Relaxed point defects in ZrNbP3O12 (R3c)

Each is one defect in a periodic cell, named by the atoms that it adds and removes. Nearby atoms may have rearranged, and its site needn't be the most stable one. Unless it was free, the lattice is the bulk crystal's, which may come from another functional.

Nb in place of one O atom (Nb7O71P18Zr6, charge +3), loosely relaxed in r2SCAN:
102
Lattice="0 5.0865 -7.5113 0 10.1731 7.5113 13.2152 7.6298 0" pbc="T T T"
Nb 4.422 7.593 -6.391
O 0.81 6.427 -6.219
O 11.603 12.694 -6.241
O 5.003 9.14 -5.277
O 2.851 7.387 -5.215
P 5.689 10.495 -5.054
P 1.333 7.196 -5.045
P 10.785 12.894 -4.995
O 0.659 8.551 -4.924
O 7.179 10.327 -4.931
O 9.96 11.661 -4.725
O 0.494 3.619 -3.84
Zr 8.902 10.196 -3.791
O 5.08 11.169 -3.804
O 11.7 13.212 -3.774
O 1.116 6.396 -3.728
O 1.713 10.075 -2.812
Nb 0.065 5.094 -2.645
O 7.878 8.807 -2.634
O 8.079 11.648 -2.584
Nb 4.538 12.724 -2.628
O 12.233 16.302 -2.608
O 3.813 4.015 -2.514
O 10.428 10.074 -2.398
O 12.472 19.143 -2.43
O 3.848 14.201 -1.57
O 1.627 4.71 -1.532
O 8.195 6.605 -1.52
P 2.421 10.268 -1.519
O 3.47 11.336 -1.499
O 12.115 11.667 -1.484
O 6.04 12.499 -1.487
P 7.678 8.043 -1.363
P 3.16 4.622 -1.313
P 7.591 12.303 -1.33
P 11.827 19.952 -1.337
P 11.3 10.356 -1.207
O 8.207 13.668 -1.154
P 12.176 15.748 -1.198
O 3.678 6.044 -1.127
O 6.174 7.963 -1.058
O 13.191 14.486 -1.137
O 7.914 16.713 -1.143
O 2.924 8.84 -1.026
O 12.288 9.23 -0.992
O 10.772 15.391 -0.8
O 1.352 10.428 -0.353
O 8.415 8.677 -0.177
O 7.773 11.412 -0.101
O 3.813 16.247 -0.081
O 6 17.976 -0.082
O 3.39 3.791 -0.048
Zr 4.535 7.516 -0.048
Zr 13.186 7.649 -0.043
Nb 1.143 8.341 -0.011
Zr 8.815 15.264 -0.023
O 12.034 19.157 0.022
O 10.445 10.596 0.055
O 2.589 7.18 1.118
Nb 8.79 10.167 1.117
O 7.101 15.102 1.094
O 5.383 6.293 1.243
O 4.759 9.082 1.245
O 0.809 13.771 1.169
Nb 13.024 18.025 1.189
O 9.627 13.926 1.308
O 9.331 16.787 1.293
O 1.165 8.852 1.987
O 7.08 9.702 2.02
O 5.429 16.536 2.24
O 11.607 17.239 2.153
O 9.838 9.013 2.31
O 9.121 11.691 2.303
P 5.583 9.719 2.352
O 0.645 11.635 2.417
P 6.323 15.282 2.371
P 1.905 7.523 2.486
P 9.841 13.041 2.498
P 1.193 13.104 2.45
P 10.048 17.323 2.492
O 5.1 11.119 2.585
O 5.455 14.08 2.636
O 0.79 6.535 2.656
O 11.331 12.774 2.657
O 2.673 13.035 2.668
O 9.759 18.781 2.718
O 2.821 7.752 3.638
O 5.408 8.854 3.637
O 7.247 15.547 3.58
Zr 13.055 12.626 3.652
Zr 4.427 12.693 3.718
O 9.863 16.466 3.736
O 9.284 13.676 3.776
O 3.418 11.35 4.949
Nb 8.707 15.238 4.885
O 6.046 12.432 4.96
O 7.618 14.066 5.986
O 10.31 14.927 6.009
P 3.181 10.518 6.18
P 6.881 12.714 6.178
O 12.412 16.241 6.337
O 1.707 10.267 6.392

Nb in place of one O atom (Nb7O71P18Zr6, charge +5), loosely relaxed in r2SCAN:
102
Lattice="0 5.0865 -7.5113 0 10.1731 7.5113 13.2152 7.6298 0" pbc="T T T"
Nb 4.366 7.617 -6.37
O 11.615 12.451 -6.378
O 0.658 6.687 -6.343
O 2.814 7.235 -5.208
O 4.844 9.138 -5.224
P 1.309 7.169 -5.061
P 10.748 12.633 -5.138
P 5.517 10.513 -5.014
O 0.79 8.616 -4.873
O 7.019 10.334 -4.941
O 9.88 11.412 -4.931
O 0.532 3.567 -3.876
O 0.955 6.328 -3.856
O 11.616 12.927 -3.894
Zr 8.712 10.162 -3.787
Zr 13.192 17.608 -3.777
O 4.977 11.135 -3.705
O 8.128 11.694 -2.596
Nb 4.598 12.743 -2.576
Nb 13.162 12.667 -2.639
O 3.749 4.035 -2.498
O 7.62 8.907 -2.538
O 10.307 9.968 -2.475
O 1.505 10.236 -2.434
O 12.216 16.551 -2.446
O 8.405 6.694 -1.688
O 1.53 4.684 -1.557
O 12.084 11.476 -1.564
O 3.426 11.513 -1.495
O 3.961 14.258 -1.528
O 12.781 14.3 -1.498
P 2.607 10.253 -1.38
O 6.079 12.415 -1.414
P 3.06 4.612 -1.292
P 7.603 8.008 -1.336
O 3.377 8.98 -1.277
P 11.242 10.189 -1.327
P 7.629 12.284 -1.306
O 12.217 9.018 -1.226
P 12.055 15.608 -1.241
O 8.178 13.683 -1.147
O 3.543 6.021 -1.013
O 6.182 7.602 -0.986
O 10.602 15.394 -0.993
O 7.907 16.787 -1.024
O 12.527 19.201 -0.465
O 8.312 8.643 -0.134
O 7.928 11.421 -0.082
Zr 0.055 0.148 -0.022
O 3.279 3.723 -0.047
Zr 4.39 7.58 -0.045
O 1.834 10.423 0.026
O 10.501 10.385 0
Zr 8.794 15.226 -0.034
O 3.807 16.248 -0.04
O 12.723 16.372 -0.035
O 5.958 18.049 -0.024
Nb 0.188 10.376 0.875
Nb 8.863 10.104 1.13
O 2.397 7.55 1.242
O 4.952 9.117 1.218
O 1 14.006 1.162
O 7.145 15.174 1.167
O 9.676 16.736 1.221
O 5.117 6.317 1.344
O 9.663 13.926 1.342
O 7.195 9.827 2.129
O 0.477 11.807 2.079
O 9.85 8.796 2.183
O 9.499 11.622 2.325
O 5.443 16.596 2.29
P 5.675 9.734 2.395
P 1.223 13.176 2.399
P 6.323 15.352 2.413
O 11.805 17.495 2.369
P 9.941 13.069 2.54
P 10.203 17.295 2.472
P 1.896 7.856 2.592
O 0.904 9.147 2.59
O 2.669 12.866 2.625
O 5.132 11.106 2.686
O 5.508 14.138 2.737
O 11.468 13.145 2.834
O 9.538 18.493 2.997
O 0.604 6.944 3.083
O 5.508 8.805 3.642
O 7.326 15.639 3.604
O 10.423 16.134 3.594
O 2.82 7.953 3.745
Zr 4.414 12.709 3.743
Nb 12.473 16.014 3.661
O 9.237 13.641 3.806
Nb 8.617 15.161 4.939
O 3.436 11.392 4.988
O 6.056 12.474 5.014
O 12.558 16.272 5.585
P 11.835 14.733 5.816
O 7.578 14.127 6.084
O 10.365 14.917 6.084
P 3.229 10.524 6.196
P 6.833 12.726 6.261
O 1.738 10.243 6.356

Nb in place of one O atom (Nb7O71P18Zr6, charge +7), loosely relaxed in r2SCAN:
102
Lattice="0 5.0865 -7.5113 0 10.1731 7.5113 13.2152 7.6298 0" pbc="T T T"
O 11.625 11.85 -6.678
Nb 4.438 7.638 -6.457
O 0.668 6.648 -6.202
O 4.92 9.184 -5.404
P 10.784 12.437 -5.273
O 2.907 7.183 -5.238
P 5.457 10.61 -5.21
P 1.418 7.249 -4.997
O 0.96 8.69 -4.876
O 6.962 10.521 -4.925
O 9.976 11.243 -4.896
O 11.868 12.83 -4.312
O 4.747 11.173 -3.976
O 0.794 3.643 -3.879
Zr 8.56 10.058 -3.923
O 1.054 6.437 -3.743
O 7.696 8.677 -2.752
Nb 0.053 5.095 -2.718
Nb 4.516 12.646 -2.677
O 3.647 3.936 -2.586
O 10.455 9.164 -2.524
O 12.367 16.484 -2.529
O 1.36 10.462 -2.41
O 8.506 11.43 -2.433
O 12.001 11.202 -1.996
O 6.194 12.139 -1.762
O 1.477 4.677 -1.538
O 7.869 6.52 -1.544
O 3.453 11.453 -1.482
O 12.641 14.219 -1.54
P 3.055 4.557 -1.352
P 7.367 7.996 -1.425
P 11.29 10.029 -1.414
P 7.682 12.153 -1.371
O 4.133 14.118 -1.429
P 2.403 10.369 -1.332
P 12.052 15.647 -1.317
O 5.887 7.984 -1.197
O 12.272 8.756 -1.235
O 8.151 13.579 -1.205
O 3.539 5.96 -1.1
O 2.986 9.004 -1.145
O 10.578 15.499 -1.077
O 7.78 16.572 -1.007
O 8.176 8.662 -0.3
P 11.595 20.877 -0.294
O 10.464 10.306 -0.219
O 5.956 18.105 -0.18
O 3.243 3.635 -0.126
Zr 4.183 7.645 -0.097
Zr 8.859 15.09 -0.06
O 12.688 16.418 -0.068
O 1.59 10.723 0.017
O 7.855 11.378 -0.032
Zr 0.603 15.335 0.041
O 4 16.147 0.002
O 11.863 19.499 0.128
O 5.264 6.347 1.074
Nb 8.753 10.044 1.074
Nb 0.175 10.212 1.105
O 4.931 9.14 1.17
O 9.714 13.681 1.173
O 1.21 13.864 1.175
O 2.647 7.427 1.327
O 7.322 15.094 1.322
O 9.937 16.407 1.422
O 9.996 8.544 1.766
O 7.233 9.609 2.106
O 5.569 16.659 2.181
O 1.094 9.11 2.301
O 9.354 11.522 2.324
O 0.375 11.793 2.258
P 6.239 15.302 2.33
P 5.667 9.679 2.359
O 5.271 14.17 2.441
O 9.407 18.687 2.401
P 1.33 13.007 2.461
P 9.904 12.975 2.486
P 10.05 17.352 2.529
P 1.893 7.735 2.583
O 5.353 11.125 2.616
O 2.736 12.548 2.647
O 0.766 6.751 2.844
O 11.376 12.919 2.869
O 11.615 17.578 3.022
Zr 0.008 5.019 3.616
O 5.448 8.796 3.608
O 9.21 13.804 3.65
Zr 4.549 12.679 3.67
O 2.764 7.986 3.805
O 6.957 15.432 3.758
O 9.702 16.739 3.981
O 6.3 12.736 4.857
Nb 8.398 15.167 4.878
O 3.915 11.267 5
Nb 11.334 17.53 4.995
O 2.012 10.336 6.241
P 3.566 10.446 6.189
P 6.952 12.704 6.211
O 7.97 13.937 6.235
O 10.398 16.082 6.237
O 12.678 16.45 6.219

Nb in place of one O atom (Nb7O71P18Zr6, charge +2, atomic moments summing to 0.9 μB), loosely relaxed in r2SCAN:
102
Lattice="0 5.0865 -7.5113 0 10.1731 7.5113 13.2152 7.6298 0" pbc="T T T"
Nb 4.432 7.591 -6.391
O 0.823 6.514 -6.278
O 11.62 12.74 -6.23
O 5.012 9.155 -5.311
O 2.873 7.384 -5.211
P 5.694 10.518 -5.091
P 1.349 7.194 -5.047
P 10.782 12.894 -4.993
O 7.182 10.336 -4.941
O 0.694 8.547 -4.843
O 9.984 11.636 -4.751
O 0.461 3.596 -3.82
O 1.135 6.316 -3.794
Zr 8.899 10.194 -3.799
O 5.068 11.175 -3.839
O 11.669 13.218 -3.758
O 1.601 10.164 -2.675
Nb 0.035 5.116 -2.624
O 7.871 8.825 -2.629
O 8.089 11.664 -2.606
Nb 4.514 12.683 -2.615
O 12.133 16.434 -2.591
O 3.804 4.014 -2.501
O 10.412 10.067 -2.396
O 1.609 4.702 -1.518
O 8.17 6.61 -1.545
O 3.511 11.271 -1.498
O 12.097 11.652 -1.468
O 6.046 12.472 -1.492
O 3.877 14.183 -1.546
P 7.649 8.047 -1.369
P 2.432 10.209 -1.434
O 13.118 14.446 -1.352
P 11.823 19.978 -1.365
P 3.138 4.609 -1.298
P 7.595 12.304 -1.345
P 11.302 10.333 -1.214
O 8.203 13.672 -1.169
P 12.169 15.764 -1.222
O 7.922 16.721 -1.155
O 3.657 6.021 -1.08
O 6.146 7.967 -1.088
O 2.942 8.763 -1.123
O 12.293 9.205 -1.03
O 10.759 15.392 -0.811
O 8.376 8.668 -0.166
O 1.514 10.386 -0.167
Zr 4.492 7.554 -0.058
O 7.805 11.412 -0.119
O 3.832 16.231 -0.071
O 6.007 17.98 -0.092
O 12.092 19.096 -0.082
O 3.366 3.752 -0.048
Zr 13.207 7.658 -0.031
Zr 8.827 15.266 -0.039
Nb 1.058 8.244 0.07
O 10.458 10.54 0.064
Nb 8.788 10.163 1.121
O 7.077 15.076 1.056
O 5.414 6.313 1.208
O 2.731 7.28 1.237
O 4.819 9.122 1.209
O 0.815 13.811 1.2
Nb 13.039 17.996 1.169
O 9.61 13.931 1.306
O 9.283 16.777 1.309
O 1.149 8.877 2.096
O 7.096 9.737 2.064
O 11.578 17.239 2.118
O 5.45 16.535 2.237
O 9.809 8.991 2.319
O 9.153 11.691 2.3
P 6.328 15.265 2.347
P 5.588 9.721 2.369
O 0.626 11.643 2.404
P 1.928 7.571 2.532
P 9.873 13.046 2.487
P 1.166 13.102 2.476
P 10.04 17.322 2.481
O 0.859 6.504 2.593
O 5.091 11.117 2.612
O 11.367 12.791 2.594
O 5.445 14.078 2.636
O 2.653 13.031 2.695
O 9.741 18.781 2.707
O 7.277 15.517 3.541
O 5.383 8.831 3.626
Zr 4.405 12.695 3.722
Zr 13.067 12.664 3.667
O 9.869 16.478 3.741
O 2.77 7.763 3.756
O 9.345 13.678 3.782
Nb 8.719 15.242 4.875
O 3.426 11.334 4.962
O 6.039 12.425 4.956
O 12.424 14.192 4.96
O 7.614 14.067 5.959
O 10.296 14.954 6.039
P 3.203 10.495 6.192
P 6.882 12.715 6.165
O 1.729 10.236 6.405
O 12.396 16.264 6.374

Nb in place of one O atom (Nb7O71P18Zr6, charge +4, atomic moments summing to 0.9 μB), loosely relaxed in r2SCAN:
102
Lattice="0 5.0865 -7.5113 0 10.1731 7.5113 13.2152 7.6298 0" pbc="T T T"
O 0.628 6.66 -6.353
Nb 4.379 7.61 -6.376
O 11.595 12.456 -6.384
O 2.798 7.244 -5.256
O 4.846 9.141 -5.233
P 1.288 7.168 -5.09
P 10.741 12.649 -5.141
P 5.525 10.513 -5.022
O 0.775 8.612 -4.875
O 7.024 10.324 -4.947
O 9.867 11.434 -4.927
O 0.541 3.572 -3.884
O 0.972 6.321 -3.871
O 11.617 12.937 -3.902
Zr 8.719 10.163 -3.796
Zr 13.191 17.642 -3.789
O 4.986 11.135 -3.715
Nb 13.172 12.673 -2.655
O 8.116 11.715 -2.622
Nb 4.573 12.741 -2.588
O 3.756 4.05 -2.517
O 7.622 8.907 -2.545
O 10.294 9.988 -2.461
O 1.525 10.236 -2.453
O 12.252 16.569 -2.426
O 8.359 6.687 -1.673
O 1.537 4.68 -1.562
O 12.086 11.485 -1.57
P 11.853 19.857 -1.632
O 3.431 11.514 -1.49
O 3.952 14.267 -1.543
O 12.776 14.291 -1.529
P 2.594 10.258 -1.372
O 6.073 12.432 -1.431
P 3.067 4.613 -1.304
P 7.582 8.011 -1.34
O 3.376 8.989 -1.265
P 11.241 10.204 -1.32
P 7.621 12.294 -1.325
O 12.203 9.026 -1.223
P 12.083 15.616 -1.237
O 8.184 13.683 -1.139
O 3.546 6.023 -1.022
O 6.153 7.643 -0.986
O 10.625 15.413 -0.979
O 7.922 16.78 -1.031
O 12.45 19.099 -0.41
Zr 0.024 0.095 -0.059
O 3.302 3.72 -0.067
O 8.307 8.638 -0.143
O 7.911 11.403 -0.117
O 3.832 16.25 -0.056
Zr 4.359 7.586 -0.032
O 1.816 10.432 0.012
O 10.498 10.407 0.007
Zr 8.818 15.229 -0.02
O 12.773 16.316 -0.019
O 5.985 18.051 -0.02
Nb 0.174 10.343 0.908
Nb 8.842 10.106 1.116
O 2.425 7.503 1.246
O 4.915 9.123 1.231
O 0.99 13.994 1.151
O 7.143 15.166 1.151
O 5.141 6.319 1.333
O 9.687 13.891 1.321
O 9.626 16.683 1.302
O 7.175 9.807 2.106
O 0.488 11.8 2.097
O 9.844 8.812 2.182
O 9.385 11.617 2.32
O 5.453 16.591 2.289
O 11.79 17.468 2.341
P 5.661 9.731 2.397
P 1.224 13.167 2.389
P 6.353 15.355 2.416
O 0.979 9.17 2.549
P 9.932 13.034 2.527
P 10.198 17.3 2.512
P 1.897 7.855 2.58
O 2.681 12.886 2.614
O 5.137 11.111 2.688
O 5.537 14.139 2.749
O 11.448 12.969 2.8
O 9.559 18.566 2.92
O 0.621 6.964 3.092
O 5.51 8.809 3.644
O 7.361 15.648 3.587
O 2.848 7.946 3.725
Zr 4.423 12.719 3.737
Nb 12.51 16.081 3.748
O 10.379 16.259 3.718
O 9.272 13.655 3.788
Nb 8.675 15.178 4.938
O 3.432 11.407 4.98
O 6.049 12.459 5.025
O 12.535 16.242 5.831
O 7.595 14.115 6.044
O 10.349 14.887 6.102
P 3.23 10.536 6.187
P 6.852 12.728 6.254
O 1.741 10.265 6.36

Nb in place of one O atom (Nb7O71P18Zr6, charge +6, atomic moments summing to 0.9 μB), loosely relaxed in r2SCAN:
102
Lattice="0 5.0865 -7.5113 0 10.1731 7.5113 13.2152 7.6298 0" pbc="T T T"
O 11.58 11.811 -6.705
Nb 4.453 7.643 -6.442
O 0.645 6.631 -6.219
O 4.897 9.192 -5.379
O 2.891 7.178 -5.273
P 10.792 12.422 -5.312
P 5.457 10.609 -5.17
P 1.4 7.228 -5.022
O 0.942 8.67 -4.893
O 6.949 10.5 -4.868
O 9.92 11.281 -4.915
O 11.886 12.775 -4.341
O 0.831 3.627 -3.852
Zr 8.594 10.046 -3.907
O 4.724 11.17 -3.946
O 1.057 6.42 -3.764
Nb 0.057 5.074 -2.712
O 7.71 8.678 -2.723
Nb 4.485 12.644 -2.652
O 3.656 3.957 -2.588
O 10.518 9.289 -2.638
O 12.346 16.504 -2.516
O 1.391 10.401 -2.424
O 8.46 11.44 -2.428
O 12.055 11.236 -1.931
O 6.148 12.126 -1.727
O 12.659 14.226 -1.558
O 1.497 4.698 -1.527
O 7.918 6.52 -1.54
P 11.277 10.041 -1.451
P 7.386 7.981 -1.411
O 3.398 11.487 -1.441
P 7.643 12.143 -1.354
O 4.119 14.137 -1.427
P 3.071 4.571 -1.347
P 2.368 10.376 -1.28
P 12.039 15.638 -1.317
O 5.903 7.945 -1.184
O 12.217 8.766 -1.192
O 8.099 13.571 -1.181
O 3.564 5.97 -1.081
O 3.008 9.038 -1.061
O 10.563 15.444 -1.119
O 7.773 16.58 -1.039
O 8.17 8.644 -0.268
O 10.406 10.345 -0.283
P 11.597 20.814 -0.329
O 3.27 3.641 -0.129
Zr 4.204 7.654 -0.063
Zr 8.843 15.102 -0.074
O 5.993 18.126 -0.142
O 1.491 10.716 0.011
O 7.82 11.362 -0.02
Zr 0.54 15.318 0.011
O 4.051 16.164 -0.005
O 12.638 16.394 -0.049
O 11.872 19.454 0.168
O 5.278 6.353 1.115
Nb 8.778 10.041 1.061
O 4.97 9.14 1.197
Nb 0.077 10.208 1.157
O 9.701 13.705 1.183
O 1.175 13.878 1.19
O 7.296 15.126 1.298
O 9.853 16.471 1.294
O 2.662 7.416 1.353
O 10.049 8.569 1.74
O 7.268 9.603 2.139
O 5.569 16.676 2.23
O 1.079 9.096 2.289
O 9.378 11.522 2.305
O 0.417 11.779 2.29
P 5.706 9.671 2.393
P 6.266 15.327 2.359
P 10.041 17.367 2.439
O 9.337 18.685 2.379
P 1.344 13.015 2.46
P 9.923 12.975 2.476
O 5.302 14.19 2.484
P 1.885 7.741 2.591
O 2.769 12.589 2.611
O 5.382 11.118 2.651
O 11.405 12.912 2.824
O 11.593 17.595 2.819
O 0.774 6.741 2.86
Zr 0.018 5.003 3.619
O 5.46 8.785 3.636
Zr 4.556 12.687 3.672
O 9.253 13.772 3.668
O 2.753 8.005 3.816
O 7.038 15.44 3.753
O 9.734 16.696 3.87
O 6.27 12.764 4.886
Nb 8.491 15.185 4.882
Nb 11.338 17.528 4.944
O 3.888 11.284 4.997
P 3.563 10.469 6.198
P 6.96 12.729 6.22
O 7.984 13.949 6.217
O 10.424 15.939 6.179
O 12.7 16.395 6.245
O 2.016 10.374 6.288

P in place of one O atom (Nb6O71P19Zr6, charge +1), loosely relaxed in r2SCAN:
102
Lattice="0 5.0865 -7.5113 0 10.1731 7.5113 13.2152 7.6298 0" pbc="T T T"
Zr 0.027 5.098 -7.492
Nb 4.394 7.657 -6.35
O 11.547 12.734 -6.323
O 0.772 6.516 -6.189
O 4.926 9.209 -5.283
O 2.857 7.35 -5.154
P 5.714 10.529 -5.082
P 10.741 12.81 -5.059
P 1.326 7.206 -4.972
O 7.181 10.195 -4.907
O 9.926 11.549 -4.877
O 0.7 8.578 -4.797
Zr 8.944 10.087 -3.838
O 5.127 11.204 -3.832
O 11.638 13.057 -3.832
O 0.497 3.607 -3.657
O 1.086 6.36 -3.706
O 8.172 11.597 -2.66
Nb 4.534 12.741 -2.665
O 7.996 8.755 -2.571
O 1.725 10.015 -2.623
O 3.445 3.976 -2.516
O 10.532 9.99 -2.513
Nb 13.157 12.813 -2.545
O 12.224 16.763 -2.325
O 8.382 6.531 -1.568
O 3.457 11.476 -1.572
O 12.474 14.404 -1.558
P 2.642 10.19 -1.451
O 6.074 12.35 -1.54
O 4.03 14.224 -1.471
O 12.082 11.605 -1.434
P 7.598 12.179 -1.402
O 10.214 15.582 -1.369
P 11.986 19.945 -1.37
O 1.48 4.929 -1.341
P 7.728 7.922 -1.344
P 11.367 10.237 -1.284
P 11.716 15.747 -1.336
P 3.007 4.643 -1.241
O 3.522 8.992 -1.235
O 8.174 13.555 -1.157
O 6.24 7.738 -1.139
O 12.403 9.15 -1.105
O 7.489 16.579 -1.103
O 3.734 5.956 -1.041
O 1.762 10.399 -0.156
O 7.831 11.266 -0.198
O 12.361 19.005 -0.178
Zr 4.502 7.585 -0.058
O 8.361 8.541 -0.083
Zr 8.589 15.204 -0.085
O 5.927 18.251 -0.088
O 3.229 3.718 -0.025
O 10.481 10.349 -0.03
O 3.929 16.251 -0.006
P 12.295 15.801 0.814
Nb 8.842 10.115 1.091
Nb 0.312 10.364 1.078
O 5.509 6.325 1.223
O 2.818 7.501 1.18
O 5.065 9.148 1.197
O 9.795 14.017 1.175
O 7.053 14.883 1.238
O 9.169 16.779 1.176
O 0.727 13.809 1.342
O 11.556 17.108 1.732
O 9.368 11.728 2.091
O 7.212 9.929 2.166
O 5.572 16.643 2.218
O 9.789 8.938 2.344
O 1.326 9.157 2.311
P 10.03 17.24 2.313
P 2.039 7.774 2.44
P 5.691 9.795 2.404
P 10.023 13.097 2.353
O 0.174 11.689 2.541
P 6.259 15.278 2.465
O 11.504 12.901 2.616
P 0.984 13.033 2.608
O 9.86 18.697 2.618
O 1.042 6.653 2.664
O 5.094 11.161 2.657
O 2.458 12.699 2.714
O 5.196 14.239 2.731
O 9.926 16.353 3.546
O 9.34 13.659 3.618
Zr 0.036 5.174 3.693
O 2.953 7.914 3.666
O 5.534 8.902 3.659
Zr 4.249 12.711 3.737
O 7.21 15.456 3.676
Nb 8.826 15.14 4.844
O 12.673 14.382 4.89
O 3.443 11.33 5.048
O 5.915 12.716 4.953
O 10.456 14.804 5.934
O 7.805 13.937 5.986
P 6.761 12.801 6.188
P 3.289 10.478 6.28
O 12.401 16.269 6.462
O 1.832 10.175 6.552

P in place of one O atom (Nb6O71P19Zr6, charge +3), loosely relaxed in r2SCAN:
102
Lattice="0 5.0865 -7.5113 0 10.1731 7.5113 13.2152 7.6298 0" pbc="T T T"
Nb 4.47 7.563 -6.394
O 0.647 6.574 -6.268
O 11.508 12.701 -6.348
O 2.82 7.316 -5.312
O 4.936 9.139 -5.3
P 1.304 7.251 -5.105
P 5.598 10.52 -5.071
P 10.655 12.901 -5.141
O 7.1 10.344 -5.009
O 0.722 8.621 -4.874
O 9.803 11.703 -4.865
O 11.642 13.096 -3.878
O 0.608 3.598 -3.78
O 1.056 6.391 -3.801
Zr 8.811 10.219 -3.842
O 5.074 11.083 -3.728
Zr 13.095 17.698 -3.679
Nb 13.173 12.734 -2.837
O 1.702 10.046 -2.691
O 7.997 11.735 -2.673
Nb 4.446 12.665 -2.686
O 3.426 4.062 -2.642
O 7.87 8.878 -2.596
O 10.394 10.289 -2.468
O 12.525 16.308 -2.265
O 3.757 14.23 -1.708
O 3.338 11.486 -1.551
O 8.248 6.649 -1.535
O 12.208 11.688 -1.497
O 5.966 12.547 -1.505
P 2.44 10.238 -1.399
P 7.515 12.349 -1.392
P 3.273 4.702 -1.31
P 7.73 8.076 -1.334
P 11.27 10.426 -1.256
P 11.842 19.927 -1.251
O 1.686 5.17 -1.217
O 4.014 6.006 -1.199
O 3.272 9.013 -1.06
O 12.188 9.23 -1.098
O 8.176 13.678 -1.113
O 7.885 16.692 -1.146
O 6.247 7.998 -0.963
O 0 6.729 -0.91
P 12.277 15.885 -0.817
O 10.84 15.395 -0.732
O 8.517 8.694 -0.174
O 1.442 10.518 -0.237
O 7.723 11.386 -0.201
O 3.447 3.787 -0.119
Zr 4.504 7.676 -0.109
Zr 13.15 7.708 -0.101
O 3.9 16.238 -0.147
O 10.448 10.692 0.015
Zr 8.881 15.275 0.006
O 6.086 18.016 0.014
O 12.075 19.073 0.039
P 0.892 5.834 0.141
O 2.111 6.911 0.784
Nb 8.749 10.257 1.068
Nb 13.207 17.893 1.108
O 0.806 13.952 1.246
O 7.19 15.088 1.187
O 5.178 6.371 1.321
O 4.757 9.154 1.259
O 9.799 13.965 1.341
O 9.409 16.824 1.284
O 1.163 8.895 1.946
O 7.088 9.732 1.989
O 9.068 11.769 2.246
O 11.683 17.33 2.165
P 1.73 7.513 2.29
O 9.844 9.102 2.293
O 0.524 11.71 2.322
O 5.449 16.524 2.25
P 5.596 9.716 2.388
P 1.209 13.103 2.397
P 6.374 15.288 2.434
P 9.896 13.05 2.529
P 10.137 17.352 2.489
O 2.683 12.932 2.558
O 0.624 6.597 2.719
O 5.154 11.124 2.693
O 5.485 14.099 2.704
O 11.325 12.634 2.809
O 9.751 18.787 2.771
O 2.914 7.605 3.198
O 5.446 8.799 3.616
Zr 4.404 12.705 3.723
O 7.257 15.6 3.652
O 9.929 16.455 3.719
O 9.291 13.704 3.78
O 3.346 11.425 4.931
Nb 8.778 15.263 4.902
O 5.945 12.559 5.078
O 12.441 14.097 5.1
O 7.68 14.074 6.01
P 3.176 10.546 6.141
O 10.323 14.952 6.088
P 6.908 12.752 6.226
O 1.701 10.359 6.433
O 12.441 16.215 6.428

P in place of one O atom (Nb6O71P19Zr6, charge +5), loosely relaxed in r2SCAN:
102
Lattice="0 5.0865 -7.5113 0 10.1731 7.5113 13.2152 7.6298 0" pbc="T T T"
Nb 4.487 7.603 -6.34
O 11.587 12.487 -6.301
O 0.588 6.506 -6.188
O 2.764 7.409 -5.374
O 4.903 9.174 -5.253
P 10.709 12.845 -5.152
P 1.27 7.266 -5.092
P 5.581 10.547 -5.055
O 7.077 10.368 -4.958
O 0.646 8.648 -4.937
O 9.748 11.755 -4.824
O 0.769 3.68 -3.9
O 11.682 13.054 -3.853
Zr 8.814 10.212 -3.842
O 1.089 6.469 -3.747
O 5.006 11.126 -3.748
Nb 0.019 5.056 -2.87
O 3.352 4.121 -2.653
O 7.995 8.843 -2.578
O 7.983 11.672 -2.563
Nb 4.42 12.654 -2.629
O 11.859 16.375 -2.65
O 1.51 9.706 -2.538
O 10.469 10.272 -2.544
O 12.556 19.088 -2.302
P 11.589 15.215 -1.817
O 3.112 11.451 -1.709
O 12.351 11.568 -1.557
O 3.791 14.227 -1.616
O 8.392 6.642 -1.49
O 12.728 14.314 -1.473
P 2.343 10.164 -1.363
O 5.843 12.29 -1.416
P 3.425 4.779 -1.331
O 4.092 6.113 -1.267
P 7.869 8.066 -1.303
P 11.298 10.389 -1.298
P 7.409 12.234 -1.301
O 10.269 14.947 -1.295
O 7.779 16.705 -1.18
P 11.904 19.946 -1.248
O 12.141 9.15 -1.068
O 1.736 5.271 -1.034
O 7.867 13.638 -0.998
O 6.38 8.001 -0.942
O 3.278 9.062 -0.901
O 1.356 10.515 -0.194
O 3.594 3.887 -0.136
Zr 13.177 7.689 -0.106
Zr 4.655 7.758 -0.083
O 8.639 8.688 -0.138
O 10.469 10.759 -0.065
O 7.687 11.311 -0.094
O 3.974 16.289 -0.119
Zr 8.561 15.259 0.043
O 12.103 19.2 0.129
O 6.17 18.07 0.165
P 1.148 5.828 0.309
O 2.228 6.851 0.867
Nb 8.843 10.251 1.098
O 0.918 13.82 1.11
O 9.508 16.791 1.114
Nb 0.014 10.468 1.233
O 5.186 6.367 1.298
O 4.954 9.158 1.347
O 9.678 14.023 1.272
O 7.041 15.25 1.31
O 1.125 8.891 1.871
O 11.695 17.359 2.121
O 10.041 9.117 2.236
O 7.263 9.683 2.153
O 9.236 11.77 2.242
P 1.364 13.133 2.339
P 1.776 7.632 2.369
P 10.113 17.35 2.382
P 5.762 9.69 2.52
O 0.632 11.735 2.466
O 2.822 12.907 2.486
P 9.913 13.142 2.466
O 5.34 16.611 2.453
P 6.266 15.381 2.603
O 11.403 12.926 2.678
O 9.689 18.775 2.651
O 0.767 6.618 2.805
O 5.337 11.108 2.832
O 5.429 14.154 2.805
O 2.969 7.806 3.214
O 9.881 16.442 3.599
O 5.533 8.769 3.741
O 9.278 13.727 3.736
Zr 4.452 12.669 3.772
Zr 13.095 12.683 3.763
O 7.201 15.642 3.783
Nb 8.817 15.269 4.9
O 3.385 11.402 4.956
O 5.853 12.774 5.23
O 10.403 14.93 6.026
O 7.76 14.106 6.082
P 3.227 10.559 6.198
P 6.898 12.849 6.315
O 12.508 16.233 6.33
O 1.752 10.416 6.504
